Relaxed crystal structures

Sr2CaAs2 (Ibam), relaxed in r2SCAN+rVV10:
{"group": "Ibam", "cell": {"a": 7.843, "b": 12.168, "c": 6.66}, "sites": [["Sr", "8j", 0.1412, 0.3538, 0], ["Ca", "4a", 0, 0, 0.25], ["As", "8j", 0.2485, 0.1109, 0]]}

Ba2CaAs2 (Ibam), relaxed in r2SCAN+rVV10:
{"group": "Ibam", "cell": {"a": 7.847, "b": 13.048, "c": 6.887}, "sites": [["Ba", "8j", 0.1477, 0.3538, 0], ["Ca", "4a", 0, 0, 0.25], ["As", "8j", 0.2349, 0.1104, 0]]}

Sr2CaSb2 (Ibam), relaxed in r2SCAN+rVV10:
{"group": "Ibam", "cell": {"a": 8.35, "b": 12.993, "c": 6.95}, "sites": [["Sr", "8j", 0.1456, 0.3561, 0], ["Ca", "4a", 0, 0, 0.25], ["Sb", "8j", 0.2515, 0.1126, 0]]}

Sr2MgAs2 (Ibam), relaxed in r2SCAN+rVV10:
{"group": "Ibam", "cell": {"a": 6.969, "b": 12.662, "c": 6.384}, "sites": [["Sr", "8j", 0.1719, 0.3568, 0], ["Mg", "4a", 0, 0, 0.25], ["As", "8j", 0.2238, 0.1126, 0]]}

Ba2MgAs2 (Ibam), relaxed in r2SCAN+rVV10:
{"group": "Ibam", "cell": {"a": 7.134, "b": 13.412, "c": 6.622}, "sites": [["Ba", "8j", 0.1766, 0.357, 0], ["Mg", "4a", 0, 0, 0.25], ["As", "8j", 0.2111, 0.1095, 0]]}
